Relaxed structures from a DFT study of one Xe atom in hydrogenated amorphous silicon carbide (SiC:H) with 42% H (modelled as Si40C44H60)

They can include metastable forms, forms that only their symmetry keeps from distorting, and reference structures, such as a clean host or a free molecule. Many lattices were held, and may come from another functional. Learned potentials proposed many of the starting structures, and made any amorphous part.

A cell of the film with one added Xe (44 C, 60 H, 40 Si and 1 Xe atoms), relaxed in r2SCAN+rVV10:
145
Lattice="11.3069 0.6532 0.2007 0.643 11.8084 0.0345 0.1989 0.0314 11.1319" pbc="T T T"
Si 8.924 5.254 0.329
C 3.959 2.875 0.394
H 11.116 6.16 0.517
H 3.03 10.404 0.493
H 3.557 1.885 0.618
C 10.3 12.171 0.552
H 1.61 6.117 0.715
Si 9.057 2.142 0.781
C 7.135 2.273 0.752
Si 5.667 5.465 0.904
H 5.389 6.933 0.896
Si 1.441 8.532 0.892
C 10.838 9.262 1.049
Si 6.538 0.576 1.214
C 10.316 6.078 1.262
H 1.531 4.409 1.517
C 7.414 5.141 1.583
H 5.531 10.228 1.635
H 5.186 0.699 1.767
Si 3.965 4.082 1.808
C 8.178 8.242 1.847
Si 10.063 7.805 2.031
Si 10.036 10.907 1.991
H 10.696 5.425 2.053
H 2.981 1.15 2.253
Si 7.47 3.371 2.251
C 2.224 4.536 2.353
C 9.247 2.844 2.488
C 8.199 11.413 2.522
H 10.051 3.57 2.589
C 2.125 8.534 2.621
Si 7.544 6.643 2.664
C 5.614 9.966 2.7
H 2.141 5.545 2.755
H 2.816 7.7 2.801
H 5.005 9.066 2.807
H 2.674 9.465 2.814
Si 7.481 9.725 3.002
H 1.918 3.834 3.137
C 3.551 1.144 3.185
H 9.277 2.133 3.309
H 0.426 6.139 3.269
Si 4.672 2.657 3.44
H 5.325 5.859 3.477
C 6.558 2.507 3.589
H 8.664 6.41 3.623
H 5.393 7.605 3.638
C 5.991 6.7 3.716
C 10.835 10.584 3.744
C 10.996 7.552 3.77
Si 0.695 8.491 3.801
Si 4.861 11.31 3.807
Si 7.08 0.74 4.048
H 2.823 1.351 3.976
H 11.473 11.444 3.977
Xe 0.401 1.231 4.229
H 8.094 4.901 4.56
H 3.756 10.631 4.56
H 3.345 5.682 4.846
C 8.005 9.638 4.91
H 1.021 4.133 5.033
C 6.136 11.934 4.983
H 9.245 1.305 5.168
C 4.532 3.242 5.21
Si 6.432 3.357 5.248
H 1.268 8.664 5.166
Si 9.613 10.66 5.212
C 8.433 0.598 5.346
C 7.494 4.852 5.484
Si 6.601 6.486 5.458
Si 10.385 7.157 5.603
Si 3.332 4.532 5.8
Si 8.271 8.021 5.832
H 1.694 2.819 5.959
C 1.574 3.906 5.954
Si 6.689 10.512 6.037
Si 4.885 1.546 6.051
H 9.475 3.325 6.141
H 2.618 0.72 6.298
H 11.45 7.899 6.321
H 5.586 9.53 6.29
H 5.486 6.558 6.435
C 6.545 2.141 6.629
Si 8.821 4.518 6.758
C 3.4 0.983 7.023
H 10.91 9.497 7.009
C 10.201 10.327 6.994
H 0.778 11.719 7.042
Si 7.766 0.838 7.098
H 3.742 5.101 7.105
C 10.176 5.809 7.075
H 11.125 2.538 7.285
Si 0.436 4.201 7.424
H 2.655 7.988 7.494
H 4.219 11.892 7.647
H 2.99 1.754 7.684
C 8.346 8.139 7.703
C 7.408 11.144 7.687
H 5.471 4.274 7.815
Si 11.043 11.65 8.014
Si 6.421 3.166 8.066
H 7.374 7.905 8.15
Si 8.731 9.854 8.128
C 11.111 3.168 8.178
H 11.508 8.416 8.234
H 6.535 6.254 8.296
C 8.062 3.999 8.382
Si 9.654 7.012 8.548
H 3.171 10.612 8.495
H 0.554 2.071 8.65
C 2.758 7.907 8.588
C 9 0.996 8.675
H 2.484 4.306 8.769
H 3.816 7.678 8.787
C 1.516 4.817 8.881
H 4.592 2.166 9.012
Si 9.456 2.91 9.047
C 5.651 1.973 9.241
C 11.214 7.889 9.156
Si 6.471 11.92 9.218
Si 7.291 5.469 9.294
Si 2.36 9.642 9.258
H 5.131 11.288 9.346
Si 1.617 6.626 9.369
C 11.863 10.782 9.429
H 1.048 4.369 9.776
H 5.006 4.906 9.847
C 9.127 9.767 9.966
C 8.616 6.532 10.119
Si 10.855 9.362 10.23
H 0.857 0.774 10.291
Si 9.178 11.635 10.304
C 5.961 4.74 10.369
H 3.581 3.301 10.674
H 6.711 8.542 10.688
Si 0.9 11.259 10.666
Si 5.902 2.885 10.813
C 9.792 3.56 10.802
C 7.367 11.567 10.783
H 10.887 3.659 10.894
Si 8.163 8.328 10.958
H 7.176 10.513 10.983
C 2.325 10.069 11.126
C 2.118 6.939 11.166
H 3.223 6.926 11.18

A cell of the film with one added Xe (44 C, 60 H, 40 Si and 1 Xe atoms), relaxed in r2SCAN+rVV10:
145
Lattice="11.3069 0.6532 0.2007 0.643 11.8084 0.0345 0.1989 0.0314 11.1319" pbc="T T T"
Si 8.925 5.253 0.342
C 3.972 2.883 0.421
H 3.038 10.43 0.424
H 11.135 6.146 0.524
C 10.308 12.185 0.537
H 3.615 1.878 0.641
H 1.602 6.147 0.673
Si 9.051 2.158 0.803
C 7.13 2.27 0.769
Si 5.697 5.44 0.936
H 5.387 6.903 0.938
Si 1.455 8.556 0.857
C 10.852 9.275 1.046
Si 6.547 0.569 1.23
C 10.332 6.078 1.268
Xe 0.925 1.87 1.568
C 7.437 5.126 1.612
H 1.606 4.734 1.675
H 5.538 10.266 1.676
H 5.205 0.686 1.805
Si 3.999 4.071 1.855
C 8.196 8.234 1.851
Si 10.084 7.816 2.028
Si 10.067 10.938 1.992
H 10.707 5.429 2.067
H 3.221 0.916 2.189
Si 7.429 3.344 2.291
C 2.377 4.818 2.44
C 9.195 2.837 2.547
C 8.221 11.412 2.531
C 2.148 8.607 2.585
H 9.913 3.642 2.671
H 2.495 5.863 2.726
Si 7.56 6.64 2.68
H 2.655 9.568 2.741
C 5.636 9.949 2.725
H 2.888 7.822 2.78
H 5.042 9.036 2.785
Si 7.507 9.718 3.005
C 3.518 1.024 3.227
H 2.021 4.269 3.314
H 0.481 6.22 3.259
H 9.334 2.113 3.35
Si 4.607 2.578 3.479
H 5.331 5.864 3.482
C 6.498 2.472 3.607
H 8.676 6.416 3.65
H 5.404 7.611 3.643
C 5.998 6.703 3.724
H 2.6 1.214 3.804
C 11.024 7.608 3.762
Si 0.733 8.555 3.787
C 10.9 10.682 3.75
Si 4.882 11.236 3.894
H 11.511 11.572 3.996
Si 7.092 0.732 4.067
H 8.046 4.87 4.546
H 3.826 10.521 4.677
C 8.048 9.63 4.904
H 0.939 4.233 4.992
H 3.326 5.63 4.971
C 6.171 11.897 5.021
H 9.298 1.3 5.174
C 4.489 3.173 5.237
H 1.313 8.685 5.154
Si 9.642 10.676 5.21
Si 6.386 3.333 5.261
C 8.462 0.615 5.357
C 7.458 4.83 5.479
Si 6.6 6.483 5.465
Si 10.41 7.163 5.594
H 1.466 2.73 5.712
Si 3.258 4.413 5.833
Si 8.294 8.012 5.829
C 1.472 3.819 5.86
Si 4.883 1.496 6.082
H 9.466 3.32 6.12
Si 6.734 10.483 6.058
H 2.608 0.708 6.29
H 11.493 7.875 6.32
H 5.651 9.478 6.305
H 5.485 6.566 6.444
C 6.532 2.126 6.648
Si 8.802 4.506 6.741
C 3.38 0.95 7.033
H 10.923 9.494 7.003
C 10.204 10.315 6.987
H 0.764 11.711 7.017
Si 7.774 0.837 7.107
C 10.16 5.797 7.057
H 3.614 4.902 7.184
H 11.087 2.505 7.289
Si 0.401 4.157 7.383
H 2.634 7.973 7.44
H 2.974 1.736 7.679
C 8.347 8.13 7.702
C 7.427 11.136 7.701
H 4.167 11.859 7.664
H 5.453 4.269 7.825
Si 11.036 11.638 8.004
Si 6.405 3.161 8.076
H 7.37 7.897 8.138
Si 8.74 9.841 8.134
C 11.08 3.147 8.173
H 11.478 8.409 8.23
H 6.526 6.255 8.31
C 8.048 3.996 8.373
H 3.13 10.59 8.416
Si 9.646 6.993 8.543
C 2.744 7.889 8.534
H 0.527 2.061 8.645
C 8.996 0.987 8.681
H 3.803 7.661 8.726
H 2.425 4.245 8.798
C 1.477 4.8 8.845
H 4.583 2.156 9.034
Si 9.431 2.902 9.05
C 11.198 7.87 9.148
Si 2.344 9.624 9.207
Si 6.473 11.912 9.228
C 5.644 1.967 9.261
Si 7.289 5.466 9.3
Si 1.608 6.615 9.329
H 5.134 11.273 9.344
C 11.841 10.738 9.401
H 0.948 4.392 9.727
H 5.01 4.911 9.881
H 0.798 0.712 10.042
C 9.122 9.759 9.973
C 8.614 6.526 10.127
Si 10.848 9.342 10.224
Si 9.175 11.63 10.308
C 5.973 4.738 10.387
Si 0.885 11.247 10.595
H 3.578 3.287 10.703
H 6.707 8.531 10.707
Si 5.909 2.889 10.827
C 9.762 3.566 10.8
H 10.854 3.681 10.842
C 7.364 11.56 10.798
Si 8.162 8.32 10.963
H 7.177 10.506 10.998
H 3.227 6.929 11.138
C 2.122 6.959 11.121
C 2.33 10.088 11.066

A cell of the film with one added Xe (44 C, 60 H, 40 Si and 1 Xe atoms), relaxed in r2SCAN+rVV10:
145
Lattice="11.3069 0.6532 0.2007 0.643 11.8084 0.0345 0.1989 0.0314 11.1319" pbc="T T T"
Si 8.99 5.219 0.366
H 2.956 10.459 0.477
C 4.204 3.005 0.616
H 11.187 6.148 0.578
C 10.24 12.087 0.601
H 1.641 6.135 0.7
Si 9.122 2.091 0.827
C 7.231 2.24 0.816
H 3.781 2.055 0.906
H 5.57 6.97 0.948
Si 1.434 8.532 0.873
Si 5.788 5.495 0.967
C 10.837 9.226 1.066
Si 6.568 0.561 1.262
C 10.371 6.055 1.303
H 1.704 4.393 1.408
C 7.513 5.101 1.657
H 5.535 10.235 1.656
H 5.227 0.722 1.842
C 8.195 8.215 1.878
Si 4.102 4.223 1.987
Si 10.024 10.873 2.036
H 10.742 5.406 2.103
Si 10.085 7.786 2.059
H 3.039 1.104 2.209
Si 7.561 3.322 2.331
C 2.286 4.589 2.312
C 9.358 2.766 2.554
H 10.155 3.506 2.646
C 2.144 8.541 2.594
C 8.202 11.383 2.574
H 2.096 5.603 2.663
Si 7.599 6.623 2.724
C 5.605 9.968 2.721
H 2.828 7.701 2.772
H 4.982 9.077 2.818
H 2.712 9.464 2.763
Si 7.476 9.702 3.035
H 1.935 3.895 3.084
C 3.469 1.147 3.214
H 0.462 6.185 3.298
H 9.45 2.04 3.363
Si 4.659 2.645 3.516
H 5.345 5.893 3.508
C 6.567 2.486 3.634
H 8.709 6.421 3.702
H 5.468 7.638 3.651
C 6.032 6.713 3.753
C 11.02 7.59 3.793
Si 0.736 8.528 3.807
C 10.887 10.64 3.772
Si 4.852 11.316 3.839
H 2.617 1.343 3.888
H 11.483 11.544 3.998
Si 7.102 0.722 4.087
H 8.055 4.884 4.59
H 3.778 10.609 4.606
H 3.346 5.581 4.833
C 8.023 9.617 4.931
H 0.975 4.28 4.973
C 6.159 11.914 4.998
H 9.304 1.275 5.188
H 1.33 8.67 5.167
Si 9.63 10.648 5.232
C 4.534 3.179 5.282
Si 6.425 3.331 5.3
C 8.469 0.591 5.378
C 7.467 4.839 5.522
Si 6.6 6.484 5.501
Si 10.408 7.16 5.617
H 1.482 2.754 5.654
C 1.498 3.838 5.832
Si 3.286 4.434 5.792
Si 8.289 8.003 5.859
H 2.704 0.574 6.089
Si 4.903 1.496 6.086
H 9.457 3.321 6.096
Si 6.705 10.49 6.055
H 11.495 7.871 6.34
H 5.603 9.507 6.303
H 5.475 6.571 6.467
C 6.551 2.109 6.682
Si 8.826 4.499 6.758
C 3.351 0.916 6.909
H 10.909 9.461 7.024
C 10.194 10.286 7.004
Si 7.789 0.815 7.13
H 3.626 5.026 7.109
C 10.179 5.787 7.059
H 0.781 11.669 7.084
H 11.016 2.53 7.19
H 2.83 1.735 7.405
Si 0.425 4.147 7.363
H 2.646 7.981 7.47
H 4.092 11.882 7.627
C 8.351 8.104 7.729
C 7.425 11.125 7.706
H 5.496 4.258 7.867
Si 11.03 11.594 8.036
C 11.081 3.123 8.107
Si 6.461 3.155 8.108
H 7.377 7.868 8.168
Si 8.729 9.819 8.151
H 6.579 6.226 8.32
H 11.484 8.387 8.254
C 8.103 3.98 8.399
H 3.094 10.577 8.438
H 0.553 1.979 8.495
Si 9.662 6.966 8.554
C 2.75 7.882 8.562
C 9.002 0.954 8.713
H 2.471 4.255 8.755
C 1.51 4.783 8.823
H 3.81 7.657 8.756
H 4.691 2.225 9.078
Si 9.48 2.868 9.066
C 11.204 7.827 9.161
Si 2.32 9.608 9.239
Si 6.497 11.921 9.242
C 5.736 1.988 9.327
Si 7.345 5.453 9.321
Si 1.618 6.591 9.337
H 5.153 11.293 9.293
C 11.807 10.649 9.416
H 1.002 4.351 9.706
H 5.087 4.891 9.925
C 9.104 9.723 9.995
Xe 2.506 1.419 10.1
H 11.508 1.317 10.172
C 8.659 6.498 10.154
Si 10.825 9.278 10.241
Si 9.149 11.583 10.345
C 6.053 4.757 10.434
H 6.715 8.485 10.712
C 9.847 3.511 10.827
C 7.341 11.536 10.831
Si 12.044 11.809 10.821
Si 6.038 2.913 10.897
H 3.798 3.454 10.935
H 10.944 3.618 10.895
Si 8.167 8.286 10.986
H 7.143 10.484 11.033
C 2.134 6.944 11.131
H 3.24 6.943 11.139
C 2.271 10.102 11.095

A cell of the film with one added Xe (44 C, 60 H, 40 Si and 1 Xe atoms), relaxed in r2SCAN+rVV10:
145
Lattice="11.3069 0.6532 0.2007 0.643 11.8084 0.0345 0.1989 0.0314 11.1319" pbc="T T T"
H 3.089 10.356 0.329
C 4.003 2.876 0.442
Si 8.961 5.269 0.391
H 1.735 6.087 0.541
H 11.169 6.175 0.568
C 10.324 12.189 0.594
H 3.608 1.882 0.654
Si 9.104 2.159 0.842
C 7.181 2.289 0.816
Si 1.483 8.525 0.841
Si 5.713 5.466 0.997
H 5.416 6.928 1.022
C 10.879 9.28 1.089
Si 6.564 0.598 1.278
C 10.37 6.095 1.316
H 1.582 4.407 1.432
C 7.471 5.141 1.661
H 5.585 10.26 1.683
H 5.229 0.735 1.876
Si 3.982 4.075 1.859
C 8.299 8.243 1.993
Si 10.086 10.947 2.046
H 10.751 5.43 2.097
Si 10.153 7.819 2.112
H 3.021 1.055 2.219
Si 7.518 3.365 2.334
C 2.229 4.588 2.294
C 9.313 2.826 2.573
H 2.142 5.629 2.603
C 2.172 8.554 2.577
C 8.239 11.431 2.574
H 10.099 3.577 2.67
H 2.751 9.476 2.718
C 5.657 9.977 2.744
Si 7.627 6.635 2.757
H 2.854 7.718 2.781
H 5.054 9.07 2.82
H 1.865 3.958 3.112
Si 7.532 9.741 3.069
C 3.445 1.096 3.226
H 9.413 2.095 3.376
H 0.545 6.215 3.36
Si 4.616 2.612 3.483
H 5.378 5.882 3.522
C 6.533 2.514 3.632
H 5.461 7.633 3.646
H 8.733 6.35 3.719
C 6.043 6.722 3.765
C 11.085 7.611 3.829
Si 0.778 8.567 3.817
C 10.919 10.686 3.805
H 2.593 1.289 3.903
Si 4.859 11.295 3.866
H 11.522 11.581 4.048
Si 7.098 0.764 4.099
H 8.049 4.906 4.612
H 3.812 10.565 4.647
H 3.275 5.607 4.811
H 0.913 4.24 4.98
C 8.044 9.673 4.96
C 6.149 11.948 5.018
H 9.284 1.34 5.224
C 4.492 3.208 5.243
H 1.389 8.713 5.168
Si 6.388 3.37 5.287
Si 9.645 10.701 5.262
C 8.459 0.64 5.4
C 7.455 4.863 5.54
Si 6.613 6.522 5.515
Si 10.424 7.199 5.641
H 1.463 2.75 5.706
C 1.458 3.839 5.847
Si 3.238 4.456 5.768
Si 8.311 8.049 5.865
Si 4.875 1.54 6.098
Si 6.711 10.532 6.072
H 9.467 3.353 6.158
H 2.587 0.797 6.298
H 5.622 9.53 6.284
H 11.48 7.933 6.386
H 5.491 6.63 6.485
C 6.524 2.163 6.674
Si 8.81 4.538 6.788
C 3.378 0.969 7.04
C 10.178 10.345 7.049
Si 7.755 0.868 7.146
H 3.604 5.049 7.077
C 10.164 5.828 7.098
H 10.906 9.533 7.069
H 11.085 2.513 7.31
H 1.79 8.108 7.317
H 12.035 12.388 7.253
Si 0.402 4.169 7.386
H 4.166 11.832 7.594
C 8.365 8.148 7.734
C 7.394 11.17 7.739
H 2.998 1.705 7.758
H 5.477 4.326 7.847
H 3.395 7.732 7.86
Si 6.428 3.213 8.098
H 7.398 7.856 8.135
Si 10.993 11.684 8.05
C 11.092 3.156 8.193
C 2.398 7.961 8.225
Si 8.707 9.864 8.193
H 6.587 6.226 8.312
H 11.34 8.449 8.299
C 8.077 4.022 8.426
H 3.016 10.651 8.364
Si 9.625 7.011 8.599
C 8.971 1.022 8.726
H 0.552 2.072 8.654
H 2.464 4.335 8.735
C 1.487 4.83 8.814
H 4.628 2.227 9.082
Si 9.453 2.923 9.094
Si 2.25 9.647 9.126
C 11.133 7.895 9.223
C 5.693 2.041 9.291
Si 1.556 6.647 9.264
Xe 5.25 8.665 9.324
Si 6.466 11.998 9.266
Si 7.308 5.481 9.36
H 5.074 11.509 9.375
C 11.783 10.806 9.455
H 1.011 4.399 9.714
H 5.022 4.926 9.938
C 9.093 9.783 10.046
C 8.61 6.551 10.197
H 0.863 0.774 10.28
Si 10.822 9.376 10.289
C 5.986 4.771 10.445
Si 9.164 11.657 10.362
H 3.631 3.301 10.718
Si 0.909 11.261 10.668
C 9.82 3.576 10.848
C 7.34 11.601 10.837
Si 5.951 2.916 10.875
H 10.917 3.677 10.914
C 2.172 6.969 11.034
H 3.276 7 11
C 2.345 10.04 11.023
H 7.152 10.543 11.027
Si 8.247 8.337 11.136
H 6.814 8.576 11.218
